Relaxed point defects in AlLiP2Se6 (P-31c)

Each is one defect in a periodic cell, named by the atoms that it adds and removes. Nearby atoms may have rearranged, and its site needn't be the most stable one. Unless it was free, the lattice is the bulk crystal's, which may come from another functional.

Li in place of one P atom (Al6Li7P11Se36, charge +3, atomic moments summing to 0.6 μB), relaxed in r2SCAN+rVV10:
60
Lattice="9.4228 5.4403 0 0 10.8806 0 0 0 13.4122" pbc="T T T"
Se 3.746 7.123 1.518
Se 4.586 10.679 1.489
Se 1.049 9.672 1.557
Se 1.247 1.166 1.804
Se 7.469 5.503 1.829
Se 6.575 9.4 1.809
Se 7.282 12.718 1.832
Se 4.164 3.87 1.851
Se 1.63 6.02 1.852
P 3.133 9.149 2.293
P 6.299 3.722 2.384
Li 6.187 7.332 3.597
Li 0.047 7.396 3.636
Li 3.196 12.712 3.592
Al 3.146 5.358 3.732
Al 9.304 5.605 3.68
Al 6.445 11.055 3.675
P 0.022 3.715 4.229
P 3.15 9.158 4.541
P 6.303 3.722 4.582
Se 2.05 3.669 5.116
Se 8.392 7.395 5.074
Se 8.427 10.918 5.105
Se 5.137 5.484 5.215
Se 2.246 7.284 5.201
Se 5.223 9.302 5.172
Se 1.984 10.882 5.177
Se 5.342 12.7 5.167
Se 8.41 14.703 5.193
Se 1.173 5.404 8.34
Se 1.004 1.605 8.36
Se 4.061 3.646 8.369
Se 7.444 5.401 8.389
Se 4.172 7.074 8.37
Se 0.932 9.056 8.362
Se 7.206 9.08 8.362
Se 4.282 10.86 8.356
Se 7.294 12.478 8.359
P 3.113 12.622 8.942
P 9.405 12.597 8.936
P 6.278 7.174 8.96
Li 9.409 8.995 9.899
Al 3.143 5.399 9.988
Li 3.125 8.978 10.018
Al 0.006 10.758 9.999
Al 6.225 10.789 9.998
Li 6.263 14.444 10.062
P 0.009 7.183 11.136
P 3.128 12.593 11.141
P 6.248 7.198 11.154
Se 2.247 3.642 11.73
Se 5.074 5.433 11.721
Se 2.128 7.015 11.684
Se 8.383 6.967 11.717
Se 5.312 9.088 11.716
Se 1.94 10.836 11.692
Se 8.191 10.886 11.712
Se 5.251 12.458 11.703
Se 8.488 14.503 11.733
Li -0.001 3.491 13.033

Li in place of one P atom (Al6Li7P11Se36, charge -1, atomic moments summing to 0.6 μB), loosely relaxed in r2SCAN+rVV10:
60
Lattice="9.4228 5.4403 0 0 10.8806 0 0 0 13.4122" pbc="T T T"
Li 0.101 3.637 0.364
Se 4.163 3.762 1.609
Se 1.204 5.606 1.641
Se 7.46 5.388 1.686
Se 4.131 7.228 1.693
Se 1.035 9.274 1.733
Se 7.23 12.607 1.654
Se 4.324 10.865 1.759
Se 0.876 1.906 2.1
Se 7.538 9.168 2.054
P 6.27 14.491 2.215
P 3.151 9.098 2.316
Al 3.024 5.38 3.27
Li 0.002 7.18 3.345
Li 3.111 1.844 3.415
Al 9.383 5.443 3.43
Al 6.319 10.874 3.406
Li 6.255 7.196 3.484
P 9.238 8.826 3.745
P 6.246 3.607 4.419
P 3.145 9.065 4.52
Se 1.895 3.795 4.781
Se 8.321 10.696 4.834
Se 5.011 5.342 4.99
Se 2.223 7.129 5.035
Se 8.444 7.141 5.002
Se 5.304 12.6 5.008
Se 8.353 14.552 5.022
Se 5.251 9.195 5.108
Se 1.937 10.806 5.102
Se 1.032 1.685 8.382
Se 4.071 3.714 8.395
Se 1.198 5.486 8.387
Se 7.48 5.497 8.412
Se 4.195 7.14 8.375
Se 0.945 9.15 8.389
Se 7.227 9.165 8.389
Se 4.319 10.932 8.398
Se 7.326 12.558 8.386
P 3.133 1.809 8.981
P 0.009 7.242 8.974
P 6.297 7.263 8.983
Li 0.009 3.633 10.017
Al 3.161 5.471 10.037
Al 6.278 10.877 10.046
Li 6.288 3.632 10.066
Li 3.145 9.08 10.07
Al 0.035 10.87 10.057
P 0.027 7.272 11.17
P 6.285 7.284 11.18
P 3.152 12.691 11.176
Se 2.228 3.72 11.746
Se 5.11 5.516 11.749
Se 2.15 7.109 11.726
Se 8.419 7.099 11.74
Se 8.249 10.947 11.737
Se 5.276 12.547 11.737
Se 5.372 9.178 11.786
Se 1.957 10.95 11.782
Se 8.505 14.596 11.76

Li in place of one P atom (Al6Li7P11Se36, charge -3, atomic moments summing to 0.6 μB), loosely relaxed in r2SCAN+rVV10:
60
Lattice="9.4228 5.4403 0 0 10.8806 0 0 0 13.4122" pbc="T T T"
Li 0.076 3.649 0.28
Se 4.168 3.767 1.623
Se 7.46 5.383 1.623
Se 7.259 12.611 1.621
Se 4.11 7.21 1.74
Se 1.035 9.217 1.782
Se 4.307 10.851 1.757
Se 1.052 5.34 1.925
Se 0.937 1.901 1.968
Se 7.467 9.114 1.959
P 6.291 14.49 2.18
P 3.153 9.081 2.352
Al 3.068 5.405 3.328
Al 6.376 10.846 3.339
Li 3.121 1.866 3.397
P 0.01 3.634 3.44
Al 9.407 5.54 3.368
Li 0 7.217 3.407
Li 6.349 7.253 3.396
P 6.29 14.506 4.385
P 3.162 9.094 4.556
Se 1.972 3.787 4.794
Se 8.557 7.294 4.83
Se 8.339 10.723 4.779
Se 5.11 5.384 4.967
Se 5.348 12.611 4.961
Se 8.385 14.622 4.989
Se 2.249 7.159 5.09
Se 5.275 9.232 5.116
Se 1.939 10.852 5.09
Se 0.89 9.129 8.337
Se 7.315 12.502 8.314
Se 1.207 5.477 8.351
Se 7.453 5.493 8.423
Se 4.176 7.125 8.407
Se 7.204 9.158 8.432
Se 1.053 1.661 8.493
Se 4.026 3.668 8.502
Se 4.275 10.947 8.523
P 9.408 12.652 8.914
P 6.275 7.256 9.019
P 3.111 1.795 9.263
Li 0.041 3.604 10.017
Li 6.242 14.469 10.003
Al 3.121 5.454 10.079
Li 3.079 9.105 10.068
Al 0.01 10.827 10.073
Al 6.257 10.889 10.093
P 9.418 12.684 11.115
P 6.261 7.28 11.219
P 3.141 12.68 11.501
Se 2.128 3.825 11.735
Se 2.108 7.171 11.705
Se 1.837 10.767 11.733
Se 8.312 10.872 11.689
Se 5.438 12.621 11.678
Se 8.375 14.516 11.685
Se 5.083 5.513 11.774
Se 8.395 7.067 11.768
Se 5.335 9.171 11.813

Li in place of one P atom (Al6Li7P11Se36, charge -5, atomic moments summing to 0.6 μB), loosely relaxed in r2SCAN+rVV10:
60
Lattice="9.4228 5.4403 0 0 10.8806 0 0 0 13.4122" pbc="T T T"
Li 0.117 3.666 0.364
Se 4.167 3.785 1.591
Se 7.478 5.375 1.6
Se 7.276 12.607 1.598
Se 4.147 7.236 1.775
Se 1.039 9.161 1.817
Se 4.277 10.88 1.788
Se 0.984 1.823 1.88
Se 1.112 5.42 1.872
Se 7.402 9.127 1.868
P 6.294 14.485 2.144
P 3.158 9.09 2.373
Al 0.008 0.127 3.33
Al 3.058 5.4 3.319
Al 6.414 10.826 3.312
Li 3.073 1.897 3.378
Li 0.009 7.162 3.42
Li 6.413 7.289 3.363
P 0.024 3.641 3.467
P 6.291 14.506 4.349
P 3.17 9.105 4.577
Se 2.032 3.801 4.832
Se 8.314 10.756 4.82
Se 5.155 5.41 4.924
Se 8.558 7.246 4.851
Se 5.315 12.631 4.91
Se 8.385 14.596 4.943
Se 2.276 7.155 5.095
Se 5.287 9.247 5.128
Se 1.927 10.857 5.105
Se 1.212 5.461 8.31
Se 0.859 9.112 8.26
Se 7.309 12.469 8.253
Se 7.434 5.504 8.415
Se 4.168 7.119 8.416
Se 7.197 9.164 8.461
Se 1.083 1.656 8.581
Se 3.996 3.629 8.592
Se 4.253 10.965 8.628
P 9.399 12.632 8.845
P 6.261 7.266 9.037
P 3.102 12.659 9.517
Li 6.24 14.465 9.928
Li 0.062 3.582 10.032
Li 3.034 9.121 10.046
Al 3.096 5.429 10.099
Al 0.006 10.797 10.056
Al 6.248 10.928 10.136
P 9.405 12.676 11.048
P 6.254 7.297 11.241
Se 2.099 7.215 11.635
Se 8.352 10.846 11.643
Se 5.552 12.725 11.623
Se 8.307 14.477 11.594
Se 2.077 3.879 11.728
Se 1.731 10.649 11.689
Se 5.075 5.527 11.781
Se 8.394 7.042 11.77
Se 5.301 9.187 11.82
P 3.158 12.67 11.799

Li in place of one Se atom (Al6Li7P12Se35, charge +1), relaxed in r2SCAN+rVV10:
60
Lattice="9.4228 5.4403 0 0 10.8806 0 0 0 13.4122" pbc="T T T"
Li 9.417 5.56 0.051
Se 4.179 3.767 1.674
Se 1.165 5.39 1.692
Se 4.057 7.201 1.696
Se 7.336 9.178 1.667
Se 4.328 10.841 1.706
Se 7.272 12.61 1.655
Se 0.983 9.361 1.845
Se 7.471 5.441 1.903
P 0.093 3.427 2.072
P 3.175 9.094 2.315
P 6.291 14.451 2.279
Al 3.09 5.416 3.336
Al 6.359 10.815 3.336
Li 6.251 7.298 3.412
Li 9.411 12.573 3.371
Li 3.286 12.651 3.477
Al 9.347 16.064 3.748
P 0.042 3.557 4.253
P 3.164 9.057 4.514
P 6.236 14.455 4.485
Se 2.116 3.705 4.966
Se 5.072 5.348 5.041
Se 8.49 7.15 5.005
Se 8.3 10.728 4.968
Se 5.357 12.52 5.026
Se 2.203 7.158 5.054
Se 5.272 9.179 5.076
Se 1.998 10.839 5.11
Se 8.322 14.441 5.212
Se 1.048 1.791 8.364
Se 4.082 3.811 8.406
Se 1.212 5.575 8.415
Se 7.456 5.575 8.375
Se 4.185 7.205 8.397
Se 0.957 9.224 8.378
Se 7.222 9.249 8.409
Se 4.343 11.02 8.414
Se 7.328 12.635 8.392
P 3.15 1.9 8.973
P 0.011 7.329 8.977
P 6.292 7.339 8.978
Al 0.015 0.092 9.973
Li 6.254 3.713 10.02
Li 0.032 3.763 10.027
Li 3.182 9.126 10.03
Al 3.161 5.534 10.083
Al 6.304 10.974 10.08
P 3.162 1.937 11.17
P 0.025 7.344 11.175
P 6.277 7.354 11.177
Se 8.449 7.241 11.663
Se 1.996 10.997 11.677
Se 8.443 14.691 11.674
Se 2.206 3.799 11.785
Se 5.128 5.583 11.773
Se 2.135 7.214 11.761
Se 5.364 9.246 11.767
Se 8.264 11.033 11.764
Se 5.273 12.637 11.752

Li in place of one Se atom (Al6Li7P12Se35, charge -1), loosely relaxed in r2SCAN+rVV10:
60
Lattice="9.4228 5.4403 0 0 10.8806 0 0 0 13.4122" pbc="T T T"
Li 0.685 1.088 0.779
Se 7.153 12.548 1.632
Se 4.175 7.107 1.675
Se 7.33 9.217 1.706
Se 1.061 9.405 1.733
Se 4.37 10.76 1.67
Se 3.76 3.444 1.784
P 6.081 3.62 1.835
Se 1.059 5.516 1.772
Se 8.012 5.826 1.885
P 0.09 3.502 2.09
P 3.197 9.002 2.217
Al 3.08 5.361 3.243
Al 6.359 10.874 3.316
Li 9.31 12.691 3.325
Li 6.408 7.272 3.352
Li 3.266 12.614 3.585
Al 9.326 16.193 3.72
P 6.207 3.619 4.089
P 0.022 3.592 4.329
P 3.186 9.028 4.424
Se 5.086 5.361 4.835
Se 5.398 12.602 4.936
Se 2.082 3.786 5.047
Se 2.194 7.169 4.994
Se 5.272 9.191 5.045
Se 1.993 10.823 5.038
Se 8.271 10.789 4.987
Se 8.247 14.479 5.014
Se 8.542 7.23 5.225
Se 1.034 1.707 8.405
Se 4.063 3.747 8.422
Se 1.184 5.528 8.401
Se 7.444 5.513 8.407
Se 4.172 7.143 8.388
Se 0.923 9.194 8.411
Se 7.203 9.193 8.409
Se 4.321 10.956 8.433
Se 7.31 12.585 8.401
P 3.133 1.837 9.001
P 6.274 7.284 8.988
P 9.414 12.72 8.99
Li 9.419 9.124 10.039
Li 6.275 3.655 10.087
Al 3.132 5.49 10.08
Al 9.4 5.462 10.06
Li 3.145 9.066 10.07
Al 6.287 10.91 10.091
P 3.155 1.892 11.194
P 0.003 7.297 11.185
P 6.261 7.3 11.188
Se 8.416 7.168 11.686
Se 2.186 3.767 11.764
Se 5.102 5.528 11.768
Se 2.125 7.159 11.757
Se 5.333 9.186 11.78
Se 1.947 11.018 11.798
Se 8.249 10.968 11.75
Se 5.27 12.59 11.768
Se 8.483 14.631 11.771

Li in place of one Se atom (Al6Li7P12Se35, charge -3), loosely relaxed in r2SCAN+rVV10:
60
Lattice="9.4228 5.4403 0 0 10.8806 0 0 0 13.4122" pbc="T T T"
Li 0.454 1.029 0.327
Se 7.115 12.551 1.632
Se 4.168 7.109 1.655
Se 7.312 9.226 1.709
Se 1.054 9.378 1.702
Se 4.346 10.771 1.693
Se 3.727 3.423 1.785
P 6.037 3.624 1.81
Se 1.021 5.536 1.781
Se 7.987 5.82 1.826
P 0.074 3.504 2.076
P 3.184 8.997 2.207
Al 3.057 5.358 3.225
Li 6.405 7.269 3.3
Al 6.328 10.871 3.32
Li 9.271 12.689 3.33
Li 3.249 12.591 3.573
Al 9.331 16.191 3.632
P 6.179 3.621 4.058
P 9.421 9.04 4.306
P 3.166 9.027 4.41
Se 5.07 5.367 4.811
Se 5.38 12.616 4.94
Se 2.05 3.793 5.042
Se 2.192 7.162 4.986
Se 5.251 9.182 5.037
Se 1.968 10.818 5.023
Se 8.236 10.78 4.997
Se 8.223 14.511 4.974
Se 8.526 7.218 5.168
Se 1.098 1.66 8.3
Se 4.069 3.741 8.303
Se 4.397 10.956 8.348
Se 1.21 5.563 8.428
Se 7.345 12.59 8.443
Se 0.951 9.22 8.496
Se 4.306 7.131 8.608
Se 7.208 9.107 8.595
Se 7.47 5.554 8.666
P 3.185 12.701 8.885
P 0.013 7.312 9.052
P 6.328 7.262 9.529
Li 0.048 3.681 9.93
Li 6.222 3.741 10.118
Al 3.171 5.431 10.09
Li 3.262 9.015 10.113
Al 6.305 10.873 10.135
Al 0.044 0.118 10.183
P 3.191 1.87 11.087
P 0.024 7.328 11.255
Se 2.096 3.667 11.648
Se 8.808 7.395 11.626
Se 4.876 5.317 11.74
Se 2.159 10.899 11.693
Se 5.307 12.687 11.668
Se 2.147 7.111 11.792
P 6.323 7.276 11.813
Se 5.285 9.337 11.76
Se 8.28 10.989 11.778
Se 8.486 14.67 11.82

Li in place of one Se atom (Al6Li7P12Se35, charge -2, atomic moments summing to 0.6 μB), loosely relaxed in r2SCAN+rVV10:
60
Lattice="9.4228 5.4403 0 0 10.8806 0 0 0 13.4122" pbc="T T T"
Li 0.47 0.997 0.437
Se 7.121 12.544 1.642
Se 4.163 7.107 1.673
Se 7.312 9.216 1.719
Se 1.048 9.379 1.718
Se 4.346 10.766 1.695
Se 3.728 3.428 1.793
P 6.041 3.615 1.825
Se 1.026 5.527 1.787
Se 7.97 5.814 1.852
P 0.074 3.5 2.092
P 3.182 8.998 2.22
Al 3.054 5.353 3.241
Li 6.398 7.268 3.327
Al 6.334 10.868 3.328
Li 9.276 12.68 3.341
Li 3.243 12.594 3.58
Al 9.317 16.185 3.656
P 6.183 3.616 4.074
P 0.001 3.593 4.324
P 3.163 9.023 4.424
Se 5.068 5.36 4.823
Se 5.378 12.608 4.945
Se 2.186 7.161 5.001
Se 5.25 9.185 5.047
Se 1.963 10.816 5.026
Se 8.242 10.778 5.005
Se 8.226 14.496 4.992
Se 2.056 3.786 5.056
Se 8.527 7.214 5.191
Se 1.09 1.684 8.346
Se 4.081 3.756 8.371
Se 1.219 5.549 8.431
Se 4.384 10.969 8.393
Se 7.344 12.597 8.421
Se 4.262 7.144 8.521
Se 0.952 9.208 8.455
Se 7.223 9.155 8.515
Se 7.475 5.537 8.554
P 3.179 1.838 8.944
P 0.018 7.3 9.027
P 6.326 7.278 9.283
Li 0.039 3.687 9.981
Al 0.041 0.07 10.123
Li 6.262 3.711 10.111
Al 3.17 5.466 10.106
Li 3.232 9.049 10.098
Al 6.32 10.906 10.115
P 3.194 1.881 11.142
P 0.023 7.319 11.226
P 6.313 7.292 11.526
Se 8.689 7.3 11.648
Se 2.144 3.705 11.721
Se 2.106 10.934 11.73
Se 5.305 12.652 11.726
Se 4.992 5.411 11.764
Se 2.142 7.143 11.787
Se 5.325 9.289 11.77
Se 8.282 10.985 11.776
Se 8.498 14.66 11.797

Li in place of one Se atom (Al6Li7P12Se35, charge -4, atomic moments summing to 0.6 μB), loosely relaxed in r2SCAN+rVV10:
60
Lattice="9.4228 5.4403 0 0 10.8806 0 0 0 13.4122" pbc="T T T"
Li 0.41 0.753 0.306
Se 7.117 12.52 1.631
Se 1.017 5.46 1.709
Se 4.115 7.14 1.731
Se 7.31 9.221 1.66
Se 3.754 3.455 1.755
P 6.074 3.611 1.799
Se 1.071 9.303 1.792
Se 4.31 10.736 1.759
Se 7.949 5.849 1.858
P 0.062 3.44 2.049
P 3.168 8.998 2.453
Al 3.019 5.348 3.23
Li 6.351 7.302 3.297
Al 6.328 10.835 3.322
Li 9.354 12.663 3.306
Li 3.279 12.588 3.486
Al 9.324 16.231 3.649
P 6.203 3.615 4.056
P 9.4 9.012 4.284
P 3.147 9.033 4.697
Se 5.063 5.337 4.805
Se 2.145 6.985 4.938
Se 8.295 10.817 4.934
Se 1.909 11.064 4.911
Se 5.389 12.612 4.919
Se 2.041 3.693 4.999
Se 5.365 9.189 5.01
Se 8.253 14.496 4.961
Se 8.401 7.274 5.174
Se 1.089 1.686 8.302
Se 4.065 3.754 8.297
Se 4.397 10.975 8.331
Se 1.21 5.569 8.43
Se 7.35 12.61 8.434
Se 0.958 9.232 8.474
Se 4.316 7.149 8.601
Se 7.223 9.124 8.6
Se 7.471 5.574 8.663
P 3.181 12.715 8.878
P 0.021 7.327 9.042
P 6.335 7.284 9.533
Li 0.052 3.688 9.953
Li 6.224 3.759 10.11
Al 3.175 5.448 10.086
Li 3.271 9.036 10.094
Al 6.31 10.893 10.123
Al 0.055 0.14 10.165
P 3.194 1.888 11.081
P 0.032 7.342 11.247
Se 2.101 3.681 11.65
Se 4.884 5.338 11.735
Se 8.821 7.384 11.651
Se 2.174 10.902 11.672
Se 5.31 12.705 11.662
Se 2.154 7.131 11.787
P 6.329 7.301 11.82
Se 5.29 9.364 11.751
Se 8.283 11.008 11.773
Se 8.499 14.689 11.813

Al in place of one Li atom (Al7Li5P12Se36, charge +2), relaxed in r2SCAN+rVV10:
60
Lattice="9.4228 5.4403 0 0 10.8806 0 0 0 13.4122" pbc="T T T"
Se 7.383 5.352 1.635
Se 4.107 7.22 1.615
Se 7.355 9.135 1.642
Se 1.051 1.724 1.728
Se 4.108 3.664 1.746
Se 1.19 5.411 1.686
Se 0.985 9.207 1.691
Se 4.266 10.9 1.742
Se 7.257 12.563 1.676
P 0.031 3.641 2.262
P 3.099 9.049 2.257
P 6.298 14.434 2.26
Al 3.137 5.518 3.349
Li 6.281 7.225 3.343
Li 0.006 7.248 3.365
Al 6.365 10.822 3.355
Al 3.14 12.675 3.355
Al 9.338 16.263 3.353
P 6.259 3.65 4.446
P 9.412 9.011 4.448
P 3.193 9.06 4.444
Se 2.162 3.642 4.978
Se 5.072 5.401 5.018
Se 8.467 7.115 5.022
Se 5.295 9.171 5.022
Se 2.013 10.903 4.962
Se 5.246 12.588 4.966
Se 2.18 7.22 5.071
Se 8.32 10.8 5.073
Se 8.349 14.573 5.083
Se 1.025 1.676 8.377
Se 4.068 3.712 8.384
Se 1.19 5.482 8.369
Se 7.461 5.487 8.408
Se 4.173 7.12 8.389
Se 7.21 9.149 8.405
Se 0.926 9.161 8.368
Se 4.323 10.922 8.392
Se 7.302 12.555 8.354
P 9.414 12.684 8.93
P 6.275 7.245 8.991
P 3.133 12.683 8.962
Li 0 3.622 10.06
Li 6.275 3.623 10.059
Al 3.143 5.436 10.055
Li 3.136 9.067 10.06
Al 0.002 10.875 10.06
Al 6.282 10.878 10.059
P 9.422 12.698 11.129
P 3.141 1.82 11.156
P 6.279 7.259 11.189
Se 2.201 3.711 11.74
Se 2.117 7.104 11.708
Se 8.408 7.096 11.747
Se 1.961 10.936 11.735
Se 8.247 10.936 11.717
Se 5.264 12.545 11.725
Se 8.482 14.583 11.727
Se 5.094 5.49 11.751
Se 5.341 9.157 11.763

Al in place of one Li atom (Al7Li5P12Se36, charge -2), relaxed in r2SCAN+rVV10:
60
Lattice="9.4228 5.4403 0 0 10.8806 0 0 0 13.4122" pbc="T T T"
Se 1.04 5.437 1.614
Se 1.021 1.758 1.732
P 6.346 3.669 1.72
Se 7.311 9.113 1.659
Se 7.313 12.481 1.671
Se 3.809 3.458 1.786
Se 7.772 5.557 1.809
Se 4.109 7.259 1.75
Se 1.066 9.226 1.936
Se 4.207 10.807 1.896
P 9.414 9.085 2.247
P 3.115 8.992 2.735
Al 3.104 5.4 3.191
Li 6.302 7.239 3.326
Al 6.324 10.875 3.337
Al 3.109 1.812 3.362
Li 0.008 7.262 3.35
Al 0.024 0.029 3.521
P 6.306 3.704 3.978
P 9.398 9.067 4.451
Se 5.091 5.364 4.773
Se 5.304 12.713 4.808
Se 2.159 6.84 4.878
Se 2.038 11.237 4.938
Se 2.116 3.658 4.986
P 3.194 8.991 5.003
Se 5.472 9.208 4.997
Se 8.344 10.894 5.022
Se 8.31 14.574 4.956
Se 8.387 7.254 5.089
Se 4.17 7.116 8.349
Se 1.02 1.682 8.384
Se 4.065 3.716 8.385
Se 1.177 5.49 8.384
Se 7.452 5.489 8.399
Se 0.92 9.159 8.359
Se 7.21 9.156 8.409
Se 4.324 10.931 8.374
Se 7.294 12.566 8.373
P 9.406 12.69 8.948
P 6.266 7.251 8.973
P 3.13 12.684 8.962
Li 3.128 9.068 10.04
Li 6.271 3.628 10.084
Al 3.136 5.444 10.052
Al 9.418 5.439 10.057
Li 9.412 9.069 10.062
Al 6.276 10.882 10.063
P 9.414 12.705 11.145
P 3.135 1.824 11.158
P 6.27 7.265 11.171
Se 2.193 3.717 11.729
Se 2.115 7.116 11.714
Se 8.397 7.108 11.722
Se 5.324 9.156 11.747
Se 1.952 10.939 11.737
Se 8.241 10.937 11.719
Se 5.252 12.542 11.749
Se 5.09 5.501 11.76
Se 8.486 14.592 11.76

Al in place of one Li atom (Al7Li5P12Se36, charge -4), loosely relaxed in r2SCAN+rVV10:
60
Lattice="9.4228 5.4403 0 0 10.8806 0 0 0 13.4122" pbc="T T T"
Se 1.048 5.423 1.573
Se 7.323 9.108 1.619
Se 1.033 1.746 1.706
Se 3.8 3.438 1.748
Se 4.098 7.26 1.703
Se 7.328 12.47 1.672
P 6.363 14.541 1.696
Se 7.797 5.54 1.784
Se 1.08 9.21 1.889
Se 4.224 10.807 1.856
P 0.001 3.635 2.214
P 3.125 8.997 2.701
Al 3.127 5.375 3.135
Al 3.113 1.808 3.332
Li 6.308 7.228 3.277
Li 0.022 7.254 3.331
Al 6.327 10.863 3.309
Al 0.053 10.903 3.49
P 6.305 3.694 3.951
P 9.4 9.044 4.419
Se 5.105 5.361 4.747
Se 2.197 6.81 4.825
Se 5.323 12.7 4.796
Se 2.049 11.241 4.906
Se 8.304 14.592 4.936
Se 2.112 3.647 4.961
P 3.206 8.974 4.966
Se 5.481 9.19 4.954
Se 8.346 10.868 5.002
Se 8.383 7.235 5.057
Se 1.023 1.64 8.275
Se 4.001 3.717 8.259
Se 4.343 10.936 8.263
Se 1.16 5.518 8.399
Se 0.899 9.198 8.429
Se 7.3 12.567 8.399
Se 7.412 5.541 8.646
Se 4.238 7.106 8.585
Se 7.15 9.084 8.563
P 3.123 12.67 8.832
P 9.403 12.725 8.988
P 6.262 7.249 9.511
Li 9.379 9.048 9.934
Li 6.168 3.719 10.072
Al 3.134 5.387 10.088
Li 3.222 9.046 10.05
Al 6.234 10.868 10.078
Al 9.41 5.544 10.165
P 3.123 1.821 11.035
P 9.409 12.741 11.195
Se 2.019 3.621 11.585
Se 2.09 10.865 11.634
Se 5.244 12.679 11.616
Se 4.861 5.243 11.713
Se 2.108 7.088 11.75
Se 8.701 7.319 11.654
Se 5.251 9.359 11.722
Se 8.221 10.973 11.703
P 6.307 7.281 11.797
Se 8.461 14.63 11.794

Al in place of one Li atom (Al7Li5P12Se36, charge +1, atomic moments summing to 0.6 μB), relaxed in r2SCAN+rVV10:
60
Lattice="9.4228 5.4403 0 0 10.8806 0 0 0 13.4122" pbc="T T T"
Se 4.136 7.194 1.614
Se 1.102 5.444 1.748
Se 7.578 5.464 1.705
Se 7.346 9.094 1.704
Se 1.005 9.233 1.711
Se 7.312 12.486 1.697
Se 1.053 1.728 1.815
Se 3.904 3.565 1.794
Se 4.272 10.886 1.751
P 6.308 14.46 1.963
P 3.122 9.028 2.247
P 0.014 3.642 2.337
Al 3.13 5.469 3.306
Al 3.14 1.819 3.379
Al 9.349 5.407 3.414
Li 6.32 7.203 3.356
Al 6.364 10.844 3.353
Li 9.394 12.722 3.379
P 6.262 3.667 4.188
P 3.207 9.047 4.435
P 9.401 9.029 4.528
Se 5.089 5.391 4.898
Se 5.269 12.637 4.889
Se 2.138 3.671 5.049
Se 2.185 7.212 5.042
Se 5.303 9.171 5.026
Se 2.035 10.897 4.976
Se 8.302 14.575 5.014
Se 8.474 7.136 5.114
Se 8.299 10.82 5.12
Se 1.031 1.669 8.379
Se 4.072 3.711 8.39
Se 1.188 5.484 8.379
Se 7.457 5.479 8.407
Se 4.171 7.111 8.384
Se 7.204 9.145 8.404
Se 0.919 9.158 8.372
Se 4.328 10.922 8.394
Se 7.297 12.555 8.367
P 9.409 12.682 8.939
P 6.272 7.239 8.986
P 3.137 12.682 8.966
Li 9.419 9.06 10.05
Al 3.145 5.432 10.061
Li 3.135 9.063 10.058
Al 6.284 10.876 10.064
Li 6.276 14.501 10.068
Al 9.419 16.314 10.062
P 9.419 12.696 11.137
P 3.14 1.821 11.16
P 6.281 7.255 11.183
Se 2.19 3.711 11.732
Se 2.116 7.103 11.712
Se 8.412 7.105 11.727
Se 1.959 10.937 11.735
Se 8.25 10.926 11.713
Se 5.262 12.543 11.732
Se 8.48 14.581 11.737
Se 5.101 5.485 11.755
Se 5.34 9.151 11.757

Al in place of one Li atom (Al7Li5P12Se36, charge -1, atomic moments summing to 0.6 μB), relaxed in r2SCAN+rVV10:
60
Lattice="9.4228 5.4403 0 0 10.8806 0 0 0 13.4122" pbc="T T T"
Se 1.054 5.451 1.698
Se 4.139 7.223 1.663
Se 7.331 9.095 1.707
Se 7.335 12.469 1.687
P 6.338 14.526 1.697
Se 1.033 1.749 1.809
Se 3.799 3.459 1.814
Se 7.759 5.542 1.781
Se 1.046 9.243 1.834
Se 4.243 10.846 1.827
P 0.005 3.65 2.317
P 3.134 9.008 2.484
Al 3.134 5.41 3.21
Li 6.33 7.216 3.328
Al 6.347 10.875 3.331
Al 3.114 1.816 3.402
Li 9.408 12.723 3.357
Al 9.414 5.456 3.5
P 6.303 3.696 3.957
P 9.394 9.064 4.516
P 3.214 8.997 4.708
Se 5.111 5.367 4.771
Se 5.308 12.7 4.802
Se 2.204 6.967 4.933
Se 8.3 14.575 4.943
Se 5.411 9.184 5.011
Se 2.033 11.121 4.961
Se 2.115 3.683 5.053
Se 8.411 7.221 5.127
Se 8.316 10.875 5.082
Se 1.018 1.683 8.394
Se 4.063 3.719 8.395
Se 1.174 5.492 8.391
Se 7.447 5.488 8.408
Se 4.165 7.117 8.367
Se 0.91 9.164 8.37
Se 7.2 9.159 8.412
Se 4.319 10.936 8.389
Se 7.289 12.568 8.377
P 3.126 1.81 8.975
P 6.263 7.252 8.982
P 9.4 12.691 8.951
Li 6.267 3.629 10.084
Al 3.132 5.444 10.063
Al 9.41 5.443 10.069
Li 3.124 9.072 10.052
Li 9.408 9.071 10.061
Al 6.272 10.886 10.071
P 9.408 12.708 11.148
P 3.131 1.829 11.169
P 6.268 7.266 11.179
Se 2.184 3.721 11.738
Se 2.107 7.116 11.72
Se 8.395 7.113 11.729
Se 1.947 10.945 11.747
Se 8.239 10.937 11.72
Se 5.088 5.499 11.759
Se 5.325 9.16 11.755
Se 5.25 12.548 11.751
Se 8.474 14.593 11.759
